Relaxed surfaces of TeSe2 (P2/c)

Miller indices refer to the conventional cell with roughly a = 5.2 Å, b = 4.2 Å, c = 8.7 Å, beta = 81.0°. A slab's termination, or an adsorbate's site, needn't be the most stable one. Unless it was free, the lattice is the bulk crystal's, which may come from another functional.

A (001) slab (8 Se and 4 Te atoms), relaxed in r2SCAN:
12
Lattice="4.2894 0 0 0 5.2085 0 0 0 29.4137" pbc="T T F"
Se 1.85 2.941 7.137
Te 0.238 4.758 8.004
Se 1.832 1.366 8.912
Se 2.45 3.877 11.587
Te 4.053 0.484 12.479
Se 2.448 2.3 13.367
Se 1.841 4.813 16.047
Te 0.236 1.42 16.935
Se 1.839 3.236 17.826
Se 2.457 0.538 20.501
Te 4.051 2.355 21.41
Se 2.439 4.172 22.277

A (10-2) slab (20 Se and 10 Te atoms), relaxed in r2SCAN:
30
Lattice="4.2894 0 0 0 15.2097 0 0 0 32.5816" pbc="T T F"
Se 1.958 0.488 8.354
Te 0.403 2.208 9.462
Te 0.573 12.297 10.011
Se 2.28 14.274 10.212
Se 2.163 10.313 10.352
Se 2.037 3.693 10.75
Se 2.071 10.257 12.731
Se 2.25 2.929 13.025
Te 3.873 0.955 13.234
Te 0.43 8.328 13.202
Se 2.268 14.154 13.56
Se 2.017 6.367 13.739
Se 2.432 13.838 15.909
Se 1.86 6.243 16.105
Te 4.045 11.836 16.146
Te 0.244 4.257 16.435
Se 2.429 9.85 16.477
Se 1.858 2.255 16.673
Se 2.272 9.726 18.843
Se 2.022 1.939 19.022
Te 0.417 15.138 19.347
Te 3.86 7.764 19.379
Se 2.039 13.164 19.557
Se 2.219 5.836 19.851
Se 2.252 12.4 21.831
Se 2.126 5.78 22.229
Se 2.01 1.819 22.369
Te 3.717 3.796 22.571
Te 3.886 13.885 23.119
Se 2.332 0.395 24.228
